Relaxed structures from a DFT study of the reaction Si-CH3 + H2O → Si-OH + CH4 of one molecule with one Si-CH3 bond in organosilicate glass (SiCOH) with one methyl group to three Si (modelled as Si30C10O55H30)

They can include metastable forms, forms that only their symmetry keeps from distorting, and reference structures, such as a clean host or a free molecule. Many lattices were held, and may come from another functional. Learned potentials proposed many of the starting structures, and made any amorphous part.

A cell of the film after the gas was taken out (10 C, 30 H, 55 O and 30 Si atoms), relaxed in r2SCAN+rVV10:
125
Lattice="12.0529 -0.1665 0.149 -0.1665 11.8521 0.194 0.1479 0.1981 12.4905" pbc="T T T"
O 10.369 0.075 0.221
H 2.893 3.975 0.526
O 3.796 9.139 0.498
C 8.306 9.484 0.51
H 9.383 9.651 0.554
O 4.196 1.176 0.663
Si 2.615 1.56 0.725
Si 8.719 5.385 0.733
H 7.821 10.346 0.973
O 6.615 2.124 1.148
O 5.649 7.348 1.103
H 10.242 7.267 1.132
H 8.065 8.607 1.114
C 2.343 3.313 1.204
H 1.281 3.575 1.153
O 9.275 2.138 1.395
H 2.769 6.366 1.641
Si 10.083 0.765 1.652
Si 5.423 1.178 1.688
O 7.931 4.346 1.71
Si 4.392 8.207 1.692
O 1.861 0.539 1.772
C 9.706 6.542 1.752
Si 7.884 2.762 1.934
O 5.833 11.528 2.112
H 2.699 3.502 2.223
H 10.445 5.955 2.307
C 3.119 7.084 2.39
O 11.447 1.092 2.463
H 9.099 7.089 2.479
H 2.256 7.654 2.746
O 8.988 11.605 2.68
Si 0.7 0.478 2.9
O 4.959 9.15 2.897
O 4.883 1.729 3.127
H 11.694 7.743 3.124
H 3.527 6.519 3.234
Si 5.691 10.493 3.364
O 0.085 10.807 3.429
O 7.745 2.409 3.492
O 7.179 10.157 3.923
Si 8.569 10.97 4.103
C 11.706 7.919 4.201
O 1.21 1.182 4.257
H 0.648 7.828 4.431
O 4.839 11.262 4.527
Si 4.908 1.021 4.594
Si 11.33 9.665 4.611
O 9.723 9.956 4.566
H 10.981 7.243 4.665
O 8.547 0.348 4.957
Si 7.752 1.767 4.963
O 3.602 1.456 5.395
O 6.216 1.521 5.415
H 6.282 7.762 5.432
Si 1.997 1.488 5.646
H 1.696 3.932 5.617
O 8.488 2.828 5.907
H 6.879 6.17 5.931
H 5.143 6.516 5.974
C 6.136 6.945 6.146
O 11.795 9.979 6.129
C 1.454 3.111 6.3
H 0.369 3.105 6.457
O 1.709 0.331 6.74
H 11.941 6.666 7.007
H 1.93 3.308 7.265
Si 8.903 3.227 7.406
O 9.702 4.63 7.379
H 0.72 5.453 7.599
Si 11.3 10.102 7.656
C 0.024 6.274 7.789
Si 6.306 7.542 7.874
O 3.175 10.293 7.904
O 10.473 11.471 7.868
O 9.852 2.059 8.021
O 10.356 8.849 8.013
O 7.748 8.281 8.063
O 5.149 8.63 8.204
Si 1.895 11.237 8.181
O 8.081 0.075 8.255
O 7.56 3.341 8.295
H 3.622 4.63 8.358
O 0.584 10.297 8.432
Si 9.618 0.529 8.503
H 0.481 6.953 8.517
Si 10.472 5.473 8.56
Si 4.442 9.916 8.85
O 6.186 6.291 8.915
Si 9.141 8.212 8.872
O 5.416 11.21 8.87
H 3.086 6.151 9.09
O 9.516 6.662 9.12
O 2.394 0.276 9.308
C 3.571 5.191 9.297
Si 6.722 11.841 9.566
Si 7.15 3.003 9.83
O 10.673 4.445 9.793
O 6.608 1.483 9.931
H 2.94 4.626 9.991
Si 5.269 5.437 9.953
O 9.832 0.437 10.107
O 5.977 4.005 10.258
O 9.015 9.039 10.256
O 3.94 9.559 10.341
H 1.285 8.011 10.642
O 0.208 0.328 10.656
O 8.475 3.192 10.749
Si 1.803 0.251 10.817
O 7.173 10.904 10.792
Si 9.982 3.72 11.052
Si 10.892 0.854 11.249
O 6.645 8.398 11.211
Si 7.835 9.513 11.288
O 10.955 2.465 11.38
O 5.22 6.22 11.389
H 2.495 7.012 11.475
C 1.915 7.938 11.536
O 2.247 1.53 11.691
Si 3.007 9.416 11.66
O 2.083 10.753 11.77
Si 6.35 7.106 12.137
O 9.905 4.767 12.274
O 7.741 6.3 12.302
H 1.25 7.87 12.404

A cell of the film with the gas or its products, at a minimum along the reaction's path (10 C, 32 H, 56 O and 30 Si atoms), relaxed in r2SCAN+rVV10:
128
Lattice="11.9512 -0.0943 0.067 -0.0942 12.1278 0.0674 0.0664 0.0679 11.9111" pbc="T T T"
Si 2.722 2.328 0.194
O 2.575 5.823 0.176
Si 9.494 11.708 0.254
O 2.944 10.587 0.404
C 7.811 11.027 0.511
O 8.809 3.561 0.625
Si 8.378 5.135 0.687
O 3.433 1.007 0.808
H 7.855 9.98 0.828
O 9.727 6.047 0.854
O 1.806 2.963 1.346
O 0.323 6.874 1.251
H 7.263 11.596 1.268
O 11.564 4.3 1.473
Si 2.661 11.766 1.476
O 10.409 11.544 1.603
O 1.055 12.022 1.552
Si 11.049 5.802 1.747
H 6.306 4.853 1.951
O 11.463 1.807 2.094
Si 0.429 3.218 2.118
C 7.236 5.414 2.097
Si 11.709 0.221 2.24
H 6.982 6.475 2.181
H 4.334 2.314 2.967
H 7.69 5.095 3.042
H 9.719 8.609 3.075
H 4.34 10.981 3.111
C 3.273 11.218 3.117
H 5.299 0.866 3.282
O 10.661 5.985 3.299
H 6.045 2.462 3.38
H 11.452 8.506 3.412
H 2.731 10.298 3.367
H 8.559 10.887 3.378
C 5.129 1.897 3.593
O 0.807 3.588 3.635
H 10.618 10.044 3.589
C 10.515 8.972 3.735
H 8.054 0.321 3.891
H 5.415 6.158 3.859
H 3.071 11.942 3.911
O 11.679 12.033 3.89
H 6.974 10.991 4.158
C 8.001 11.376 4.179
O 2.687 5.022 4.764
H 4.562 7.376 4.806
Si 10.558 5.667 4.884
C 5.124 6.439 4.874
Si 1.236 4.346 4.991
O 9.65 4.346 5.118
O 10.783 2.007 5.15
Si 11.407 0.519 5.274
Si 4.762 2.1 5.38
O 0.112 5.452 5.359
H 6.033 6.609 5.46
Si 10.177 8.57 5.495
Si 4.074 5.141 5.62
O 9.923 6.955 5.628
O 4.842 3.702 5.681
O 3.305 1.529 5.847
Si 8.73 11.063 5.847
O 8.304 2.161 5.886
Si 9.718 2.952 5.937
O 10.23 11.682 6.027
O 0.82 0.684 6.073
H 6.937 4.36 6.144
O 8.904 9.446 6.08
O 1.358 3.282 6.203
O 5.858 1.318 6.286
H 4.426 9.123 6.332
O 11.491 8.94 6.38
Si 1.885 1.796 6.573
O 7.427 4.805 6.849
Si 7.365 1.261 6.865
O 7.783 11.839 6.942
H 4.255 10.732 7.05
O 3.693 5.479 7.152
C 4.438 9.675 7.277
O 10.222 3.137 7.457
H 6.961 4.545 7.662
H 5.441 9.589 7.705
Si 0.06 9.163 7.824
O 1.674 9.247 7.792
O 1.276 5.974 8.117
O 2.02 1.696 8.181
H 5.871 6.874 8.21
O 7.41 1.901 8.338
Si 2.864 5.974 8.421
Si 3.158 9.048 8.429
H 7.612 6.888 8.51
O 11.391 10.378 8.605
O 3.342 7.47 8.807
O 11.515 7.797 8.765
H 4.955 0.72 8.873
Si 10.642 3.678 8.914
O 10.743 5.294 8.902
C 6.631 6.917 8.993
Si 0.025 6.397 9.068
H 4.085 2.192 9.289
O 0.162 3.23 9.255
O 6.366 4.097 9.438
Si 1.041 1.897 9.463
H 6.531 7.872 9.52
O 11.975 0.564 9.649
C 4.918 1.554 9.582
Si 6.51 2.46 9.582
O 3.158 4.974 9.656
O 3.247 9.847 9.845
O 9.574 3.212 10.013
Si 11.595 11.134 10.014
Si 6.48 5.554 10.207
H 4.715 1.134 10.57
O 0.509 6.36 10.612
O 0.887 10.59 10.746
O 1.922 2.007 10.801
O 7.354 2.179 10.945
O 10.272 11.003 10.923
Si 2.269 9.864 11.131
Si 3.704 5.058 11.182
O 7.775 5.59 11.177
O 5.167 5.735 11.179
Si 8.885 2.563 11.321
H 7.309 11.142 11.488
O 1.949 8.366 11.619
O 3.871 3.54 11.736
O 9.657 1.235 11.766
Si 1.376 6.893 11.868

A cell of the film with the gas or its products, at a minimum along the reaction's path (10 C, 32 H, 56 O and 30 Si atoms), relaxed in r2SCAN+rVV10:
128
Lattice="11.9512 -0.0943 0.067 -0.0942 12.1278 0.0674 0.0664 0.0679 11.9111" pbc="T T T"
O 2.724 5.75 0.121
Si 2.907 2.269 0.237
O 3.133 10.54 0.42
Si 9.7 11.616 0.359
O 8.872 3.472 0.696
Si 8.492 5.06 0.737
C 8.031 10.933 0.694
O 3.636 0.965 0.858
O 9.878 5.92 0.915
H 8.083 9.893 1.032
O 0.484 6.712 1.302
O 2.017 2.93 1.398
H 7.496 11.518 1.447
O 11.69 4.139 1.534
Si 2.975 11.687 1.55
O 10.737 11.383 1.607
Si 11.198 5.652 1.8
O 1.388 11.868 1.845
H 6.404 4.874 2.022
O 11.732 1.644 2.141
Si 0.624 3.098 2.167
C 7.363 5.386 2.151
Si 0.018 0.16 2.278
H 7.154 6.454 2.262
H 4.961 11.14 2.878
C 3.879 11.137 3.045
H 7.82 5.025 3.081
H 9.805 8.446 3.111
H 4.354 2.56 3.195
H 5.434 1.16 3.271
H 3.582 10.106 3.256
O 10.814 5.822 3.363
H 11.546 8.382 3.417
H 8.755 10.864 3.42
H 1.91 7.837 3.498
H 6.06 2.777 3.602
H 10.692 9.908 3.563
C 5.196 2.115 3.739
O 0.969 3.469 3.693
C 10.608 8.84 3.743
H 3.652 11.739 3.929
H 8.218 0.276 3.959
O 11.768 11.898 3.995
H 7.144 10.933 4.147
C 8.166 11.324 4.215
H 3.374 7.973 4.494
C 2.291 8.113 4.485
H 2.039 9.152 4.708
O 2.849 4.882 4.834
O 5.233 5.892 4.878
Si 10.711 5.548 4.954
Si 1.393 4.211 5.054
H 6.173 5.856 5.082
O 10.909 1.906 5.227
H 1.835 7.472 5.241
O 9.753 4.271 5.275
Si 11.516 0.405 5.369
O 0.257 5.303 5.431
Si 4.849 2.018 5.541
Si 10.298 8.479 5.515
Si 4.195 4.993 5.733
O 10.085 6.855 5.679
O 3.417 1.317 5.911
Si 8.843 10.963 5.893
O 8.419 2.089 5.986
Si 9.853 2.837 6.032
O 4.812 3.545 6.113
O 9.008 9.339 6.086
O 10.33 11.592 6.136
O 0.915 0.564 6.187
O 5.982 1.177 6.332
O 1.523 3.145 6.263
O 11.588 8.906 6.406
H 4.629 8.809 6.49
Si 2.019 1.651 6.652
Si 7.481 1.143 6.93
H 4.379 10.495 6.978
O 7.883 11.717 6.984
O 3.82 5.695 7.128
C 4.573 9.483 7.351
O 10.342 3.02 7.559
Si 0.175 9.073 7.849
O 1.787 9.116 7.794
H 5.55 9.486 7.845
H 6.034 6.594 8.143
O 1.39 5.881 8.156
O 2.177 1.586 8.26
H 7.796 6.452 8.335
O 7.548 1.756 8.407
Si 2.977 5.942 8.463
Si 3.246 8.958 8.498
O 11.593 7.689 8.742
O 11.559 10.28 8.683
C 6.854 6.634 8.866
H 5.16 0.479 9.018
Si 10.791 3.563 9.011
O 10.867 5.181 8.976
O 3.387 7.409 9.004
Si 0.135 6.313 9.1
H 4.257 1.959 9.323
O 0.327 3.141 9.318
H 6.898 7.647 9.278
Si 1.196 1.802 9.537
O 0.164 0.575 9.641
O 6.514 3.904 9.579
O 3.327 4.855 9.608
C 5.088 1.349 9.678
Si 6.665 2.282 9.676
O 3.276 9.828 9.87
O 9.749 3.083 10.129
Si 11.719 11.055 10.085
Si 6.65 5.404 10.21
O 0.625 6.344 10.64
H 4.856 0.977 10.678
O 2.063 1.906 10.885
O 0.966 10.535 10.903
O 10.358 10.953 10.941
O 7.543 1.96 11.012
Si 3.864 4.984 11.141
O 5.314 5.687 11.129
O 7.919 5.527 11.215
Si 2.374 9.814 11.21
Si 9.034 2.437 11.429
O 4.037 3.475 11.719
O 2.068 8.319 11.729
H 7.51 11.026 11.681
Si 1.518 6.822 11.9
O 9.846 1.159 11.951

A cell of the film after the reaction, with the volatile product taken out (9 C, 28 H, 56 O and 30 Si atoms), relaxed in r2SCAN+rVV10:
123
Lattice="11.9512 -0.0943 0.067 -0.0942 12.1278 0.0674 0.0664 0.0679 11.9111" pbc="T T T"
Si 2.903 2.249 0.248
O 2.714 5.735 0.156
Si 9.686 11.626 0.339
O 3.126 10.515 0.454
C 8.002 10.962 0.629
O 8.894 3.466 0.691
Si 8.491 5.048 0.745
O 3.629 0.941 0.871
O 9.865 5.928 0.918
H 8.039 9.92 0.964
O 0.468 6.744 1.298
O 1.995 2.895 1.401
H 7.462 11.548 1.377
O 11.706 4.17 1.524
Si 2.902 11.684 1.549
O 10.653 11.421 1.646
O 1.301 11.916 1.709
Si 11.192 5.674 1.797
H 6.413 4.82 2.039
O 11.675 1.688 2.166
Si 0.612 3.118 2.171
C 7.364 5.347 2.168
Si 11.924 0.106 2.325
H 7.138 6.411 2.287
H 4.412 2.476 3.134
H 7.83 4.987 3.093
H 9.862 8.484 3.11
H 4.715 10.994 3.066
C 3.633 11.138 3.14
H 5.418 1.028 3.278
O 10.807 5.836 3.36
H 11.598 8.383 3.434
H 3.189 10.169 3.393
H 8.761 10.856 3.41
H 6.127 2.623 3.537
H 10.769 9.924 3.59
C 5.229 2.014 3.701
O 0.982 3.503 3.689
C 10.664 8.855 3.756
H 8.217 0.265 3.947
H 3.419 11.825 3.963
O 11.828 11.924 3.977
H 7.156 10.915 4.153
C 8.176 11.316 4.209
O 2.861 4.933 4.833
O 5.225 5.99 4.914
Si 1.41 4.25 5.048
Si 10.72 5.565 4.952
H 6.168 5.955 5.1
O 10.925 1.916 5.208
Si 11.548 0.422 5.349
O 9.773 4.282 5.275
O 0.273 5.342 5.42
Si 4.88 2.015 5.504
Si 10.334 8.488 5.523
Si 4.218 5.015 5.721
O 10.09 6.869 5.678
O 3.438 1.357 5.908
Si 8.873 10.972 5.883
O 8.436 2.103 5.978
Si 9.873 2.844 6.022
O 4.878 3.565 6.003
O 9.046 9.351 6.093
O 10.365 11.595 6.102
O 0.94 0.594 6.175
O 6.002 1.183 6.324
O 1.541 3.18 6.254
O 11.635 8.89 6.41
H 4.604 8.808 6.464
Si 2.037 1.685 6.645
Si 7.5 1.156 6.923
H 4.416 10.486 7.005
O 7.922 11.735 6.977
O 3.845 5.618 7.163
C 4.592 9.459 7.345
O 10.368 3.015 7.548
O 1.815 9.125 7.833
H 5.582 9.421 7.808
Si 0.201 9.071 7.86
O 1.407 5.876 8.16
H 6.029 6.602 8.16
O 2.186 1.614 8.253
O 7.553 1.772 8.4
H 7.789 6.466 8.369
Si 2.992 5.915 8.479
Si 3.282 8.941 8.515
O 11.56 10.279 8.676
O 11.618 7.691 8.757
C 6.841 6.64 8.891
H 5.186 0.455 9.032
Si 10.799 3.569 9.002
O 10.88 5.186 8.959
O 3.417 7.385 8.998
Si 0.151 6.31 9.102
H 4.262 1.928 9.312
O 0.327 3.141 9.333
H 6.876 7.65 9.312
Si 1.205 1.805 9.534
O 0.181 0.57 9.631
O 6.493 3.906 9.581
O 3.312 4.84 9.644
C 5.099 1.334 9.68
Si 6.665 2.286 9.671
O 3.347 9.8 9.894
O 9.737 3.109 10.107
Si 11.744 11.05 10.079
Si 6.634 5.4 10.226
O 0.632 6.32 10.645
H 4.868 0.973 10.684
O 2.08 1.899 10.878
O 1.013 10.524 10.86
O 7.546 1.972 11.006
O 10.402 10.937 10.964
Si 3.855 4.97 11.174
O 7.906 5.512 11.228
O 5.303 5.678 11.154
Si 2.405 9.796 11.208
Si 9.041 2.447 11.408
H 7.496 11.065 11.608
O 2.081 8.301 11.709
O 4.036 3.462 11.754
O 9.865 1.163 11.894
Si 1.516 6.814 11.906

A cell of the film after the reaction, with the volatile product taken out (9 C, 28 H, 56 O and 30 Si atoms), relaxed in r2SCAN+rVV10:
123
Lattice="11.9512 -0.0943 0.067 -0.0942 12.1278 0.0674 0.0664 0.0679 11.9111" pbc="T T T"
O 2.704 5.728 0.154
Si 2.898 2.245 0.251
Si 9.686 11.629 0.339
O 3.124 10.514 0.46
C 7.998 10.971 0.625
O 8.889 3.462 0.71
Si 8.483 5.042 0.763
O 3.622 0.942 0.887
O 9.847 5.929 0.951
H 8.032 9.927 0.952
O 0.461 6.737 1.298
O 1.981 2.899 1.393
H 7.463 11.554 1.379
O 11.69 4.166 1.538
Si 2.893 11.681 1.557
O 10.644 11.418 1.651
O 1.291 11.911 1.71
Si 11.187 5.672 1.815
H 6.399 4.785 2.018
O 11.669 1.682 2.173
Si 0.603 3.113 2.175
C 7.335 5.332 2.182
Si 11.916 0.099 2.331
H 7.102 6.398 2.277
H 4.445 2.45 3.131
H 7.796 4.982 3.115
H 9.858 8.458 3.122
H 4.689 10.967 3.09
C 3.609 11.13 3.153
H 5.419 0.984 3.293
O 10.816 5.839 3.379
H 11.597 8.396 3.442
H 3.147 10.168 3.405
H 8.748 10.843 3.431
H 6.164 2.562 3.544
H 10.736 9.92 3.589
C 5.249 1.978 3.707
O 0.986 3.494 3.69
C 10.654 8.85 3.764
H 8.206 0.253 3.968
H 3.399 11.821 3.973
O 11.821 11.915 3.982
H 7.149 10.901 4.186
C 8.168 11.304 4.233
H 5.812 5.768 4.279
O 2.879 4.906 4.829
Si 1.423 4.237 5.049
Si 10.738 5.564 4.973
O 5.282 6.038 5.037
O 10.938 1.913 5.218
O 9.795 4.277 5.293
Si 11.553 0.415 5.357
O 0.296 5.337 5.425
Si 4.89 2.002 5.51
Si 10.342 8.487 5.536
Si 4.236 5.016 5.724
O 10.12 6.868 5.704
O 3.449 1.345 5.916
Si 8.877 10.967 5.905
O 8.449 2.095 5.987
Si 9.885 2.838 6.035
O 4.888 3.559 5.979
O 9.059 9.349 6.116
O 10.368 11.597 6.116
O 0.952 0.58 6.173
O 6.011 1.181 6.34
O 1.548 3.166 6.255
O 11.653 8.904 6.405
H 4.655 8.786 6.496
Si 2.045 1.674 6.647
Si 7.511 1.156 6.937
H 4.416 10.475 6.989
O 7.929 11.734 7
O 3.852 5.627 7.155
C 4.609 9.461 7.358
O 10.377 2.999 7.564
O 1.826 9.129 7.837
H 5.592 9.457 7.839
Si 0.213 9.076 7.857
H 6.066 6.579 8.143
O 1.417 5.875 8.16
O 2.189 1.607 8.256
O 7.561 1.781 8.411
H 7.813 6.49 8.419
Si 3.002 5.917 8.476
Si 3.293 8.943 8.52
O 11.626 7.691 8.744
O 11.565 10.278 8.678
C 6.844 6.642 8.908
Si 10.807 3.568 9.011
O 10.889 5.184 8.952
O 3.423 7.385 9.002
H 5.217 0.427 9.068
Si 0.157 6.311 9.094
H 4.271 1.895 9.3
O 0.334 3.141 9.346
H 6.838 7.653 9.327
Si 1.209 1.8 9.537
O 0.182 0.569 9.631
O 6.487 3.905 9.602
O 3.323 4.839 9.639
C 5.112 1.321 9.693
Si 6.668 2.286 9.682
O 3.352 9.796 9.904
O 9.745 3.126 10.127
Si 11.746 11.049 10.081
Si 6.628 5.402 10.24
O 0.627 6.327 10.642
H 4.871 0.981 10.702
O 2.087 1.886 10.878
O 1.014 10.522 10.863
O 7.553 1.974 11.016
O 10.404 10.939 10.966
Si 3.851 4.967 11.174
O 5.297 5.679 11.171
Si 2.406 9.794 11.214
O 7.893 5.513 11.254
Si 9.047 2.451 11.419
H 7.489 11.085 11.605
O 2.079 8.299 11.718
O 4.031 3.46 11.758
O 9.875 1.167 11.898
Si 1.509 6.813 11.906

A cell of the film after the gas was taken out (10 C, 30 H, 55 O and 30 Si atoms), relaxed in r2SCAN+rVV10:
125
Lattice="11.9512 -0.0943 0.067 -0.0942 12.1278 0.0674 0.0664 0.0679 11.9111" pbc="T T T"
O 2.589 5.856 0.112
Si 2.741 2.363 0.192
Si 9.513 11.723 0.291
O 2.961 10.623 0.41
O 8.749 3.586 0.604
Si 8.361 5.172 0.621
C 7.834 11.051 0.592
O 3.46 1.052 0.818
O 9.735 6.045 0.821
H 7.876 10.01 0.927
O 1.829 3.011 1.34
O 0.334 6.831 1.268
H 7.294 11.636 1.341
O 11.532 4.265 1.477
Si 2.746 11.795 1.506
O 10.499 11.513 1.583
Si 11.036 5.776 1.738
O 1.148 12.01 1.69
H 6.27 4.932 1.846
C 7.199 5.491 2.003
O 11.517 1.781 2.105
Si 0.445 3.215 2.118
H 6.945 6.554 2.074
Si 11.758 0.199 2.276
H 7.634 5.177 2.958
H 4.587 11.12 3
H 4.235 2.611 3.086
H 9.73 8.58 3.053
C 3.504 11.254 3.086
H 5.258 1.175 3.222
O 10.62 5.945 3.292
H 3.07 10.279 3.34
H 8.622 10.956 3.347
H 11.459 8.487 3.412
H 5.948 2.775 3.497
O 0.816 3.592 3.637
H 10.62 10.024 3.556
C 5.056 2.156 3.652
C 10.517 8.954 3.716
H 5.464 5.876 3.828
H 8.074 0.367 3.876
H 3.293 11.935 3.914
O 11.635 12.018 3.927
H 7.007 11.02 4.067
C 8.027 11.417 4.138
H 4.793 7.257 4.695
O 2.677 5.035 4.791
C 5.227 6.26 4.821
Si 10.534 5.663 4.884
Si 1.23 4.346 4.998
O 10.748 2.015 5.154
O 9.589 4.376 5.193
Si 11.368 0.521 5.301
O 0.085 5.436 5.354
H 6.164 6.359 5.379
Si 4.699 2.14 5.456
Si 10.155 8.58 5.476
O 9.906 6.962 5.62
Si 4.05 5.152 5.675
O 3.259 1.463 5.844
Si 8.698 11.07 5.822
O 8.263 2.2 5.924
Si 9.695 2.949 5.958
O 4.684 3.684 5.964
O 8.865 9.449 6.031
O 0.765 0.69 6.118
O 10.187 11.696 6.063
O 1.352 3.277 6.207
O 5.82 1.3 6.27
H 4.431 8.966 6.425
O 11.445 8.972 6.384
Si 1.861 1.785 6.587
Si 7.321 1.253 6.861
O 7.729 11.828 6.901
H 4.25 10.628 7.009
O 3.662 5.751 7.12
C 4.419 9.592 7.323
O 10.198 3.147 7.478
Si 0.028 9.168 7.826
O 1.641 9.221 7.773
H 5.409 9.536 7.786
O 1.232 5.984 8.126
H 5.821 6.723 8.093
O 2.017 1.702 8.195
H 7.584 6.566 8.24
O 7.388 1.849 8.346
Si 2.817 6.031 8.441
Si 3.101 9.055 8.475
O 11.403 10.387 8.635
O 11.455 7.8 8.749
C 6.657 6.747 8.796
Si 10.635 3.671 8.94
O 10.711 5.289 8.937
H 5.009 0.56 8.981
O 3.238 7.502 8.969
Si 11.935 6.317 9.146
H 4.093 2.04 9.25
H 6.721 7.753 9.225
O 0.165 3.242 9.261
Si 1.043 1.909 9.478
O 6.337 4.006 9.493
C 4.928 1.444 9.622
Si 6.499 2.386 9.606
O 3.153 4.955 9.601
O 11.969 0.582 9.664
O 3.15 9.924 9.847
O 9.577 3.175 10.032
Si 11.571 11.157 10.039
Si 6.486 5.501 10.13
H 4.694 1.092 10.629
O 0.484 6.41 10.617
O 1.923 2.018 10.818
O 0.825 10.63 10.844
O 7.373 2.083 10.949
O 10.217 11.045 10.904
Si 3.716 5.08 11.123
O 7.79 5.622 11.093
O 5.174 5.77 11.09
Si 2.225 9.908 11.173
Si 8.875 2.544 11.343
H 7.324 11.152 11.572
O 3.883 3.572 11.706
O 1.916 8.41 11.673
O 9.681 1.261 11.857
Si 1.373 6.915 11.87

A cell of the film with the gas or its products, at a minimum along the reaction's path (10 C, 32 H, 56 O and 30 Si atoms), relaxed in r2SCAN+rVV10:
128
Lattice="11.9512 -0.0943 0.067 -0.0942 12.1278 0.0674 0.0664 0.0679 11.9111" pbc="T T T"
Si 2.861 2.305 0.228
O 2.699 5.805 0.155
H 5.243 7.467 0.33
Si 9.63 11.671 0.325
O 3.1 10.545 0.452
C 7.946 11.01 0.61
O 8.873 3.531 0.656
Si 8.469 5.114 0.684
H 4.797 8.892 0.722
O 3.575 0.987 0.849
O 9.845 5.989 0.865
O 5.46 8.213 0.911
H 7.953 9.961 0.922
O 0.441 6.79 1.3
O 1.955 2.958 1.379
H 7.412 11.591 1.368
O 11.661 4.221 1.514
Si 2.863 11.73 1.542
O 10.612 11.465 1.622
O 1.263 11.94 1.709
Si 11.149 5.727 1.777
H 6.397 4.844 1.93
O 11.646 1.73 2.129
C 7.308 5.438 2.063
H 7.019 6.494 2.095
Si 0.569 3.166 2.153
Si 11.879 0.147 2.306
H 7.757 5.166 3.025
H 4.69 11.018 3.038
H 4.391 2.487 3.086
H 9.829 8.546 3.1
C 3.611 11.181 3.123
H 5.411 1.054 3.275
O 10.74 5.897 3.332
H 11.563 8.444 3.442
H 3.154 10.217 3.379
H 8.72 10.903 3.396
H 6.099 2.663 3.507
H 10.732 9.985 3.593
C 5.206 2.048 3.673
O 0.934 3.54 3.673
H 5.524 5.946 3.828
C 10.626 8.916 3.754
H 8.17 0.314 3.924
H 3.415 11.869 3.949
O 11.767 11.979 3.959
H 7.115 10.96 4.132
C 8.132 11.366 4.191
O 2.796 4.994 4.812
C 5.315 6.274 4.848
H 4.864 7.269 4.777
Si 10.656 5.622 4.925
Si 1.353 4.304 5.029
O 10.873 1.976 5.187
O 9.713 4.337 5.243
Si 11.496 0.482 5.333
O 0.21 5.395 5.389
H 6.268 6.363 5.38
Si 4.836 2.092 5.473
Si 10.279 8.542 5.517
Si 4.176 5.115 5.684
O 10.033 6.923 5.661
O 3.39 1.437 5.876
O 4.837 3.651 5.928
Si 8.822 11.032 5.87
O 8.388 2.158 5.962
Si 9.821 2.906 5.998
O 0.894 0.654 6.148
O 8.997 9.412 6.087
O 10.313 11.659 6.094
O 1.478 3.241 6.243
O 5.944 1.263 6.318
O 11.579 8.931 6.415
H 4.567 8.945 6.451
Si 1.989 1.749 6.619
Si 7.447 1.22 6.906
O 7.861 11.796 6.956
H 4.379 10.596 7.062
O 3.784 5.656 7.154
C 4.552 9.555 7.359
O 10.324 3.09 7.521
O 1.772 9.17 7.815
H 5.541 9.495 7.822
Si 0.158 9.122 7.859
H 5.946 6.667 8.14
O 2.144 1.664 8.228
O 1.359 5.939 8.16
H 7.708 6.531 8.316
O 7.507 1.833 8.385
Si 2.945 5.971 8.469
Si 3.236 8.999 8.505
O 11.535 10.34 8.669
O 11.582 7.753 8.78
C 6.77 6.699 8.857
Si 10.758 3.625 8.979
O 10.834 5.244 8.963
O 3.383 7.443 8.984
H 5.185 0.457 9.06
Si 0.107 6.364 9.108
H 4.221 1.916 9.268
O 0.29 3.202 9.302
H 6.814 7.703 9.292
Si 1.166 1.865 9.509
O 0.14 0.634 9.622
O 6.409 3.955 9.56
O 3.272 4.904 9.642
C 5.065 1.357 9.673
Si 6.613 2.336 9.655
O 3.288 9.856 9.888
O 9.702 3.14 10.078
Si 11.698 11.116 10.071
Si 6.593 5.45 10.186
O 0.601 6.36 10.649
H 4.824 1.027 10.686
O 2.045 1.966 10.851
O 0.965 10.601 10.871
O 10.351 10.994 10.943
O 7.498 2.045 10.992
O 5.272 5.746 11.148
Si 3.821 5.023 11.165
O 7.888 5.553 11.155
Si 2.347 9.855 11.2
Si 9.002 2.499 11.387
H 7.439 11.141 11.59
O 4.004 3.517 11.744
O 2.035 8.357 11.701
O 9.809 1.209 11.885
Si 1.481 6.864 11.906
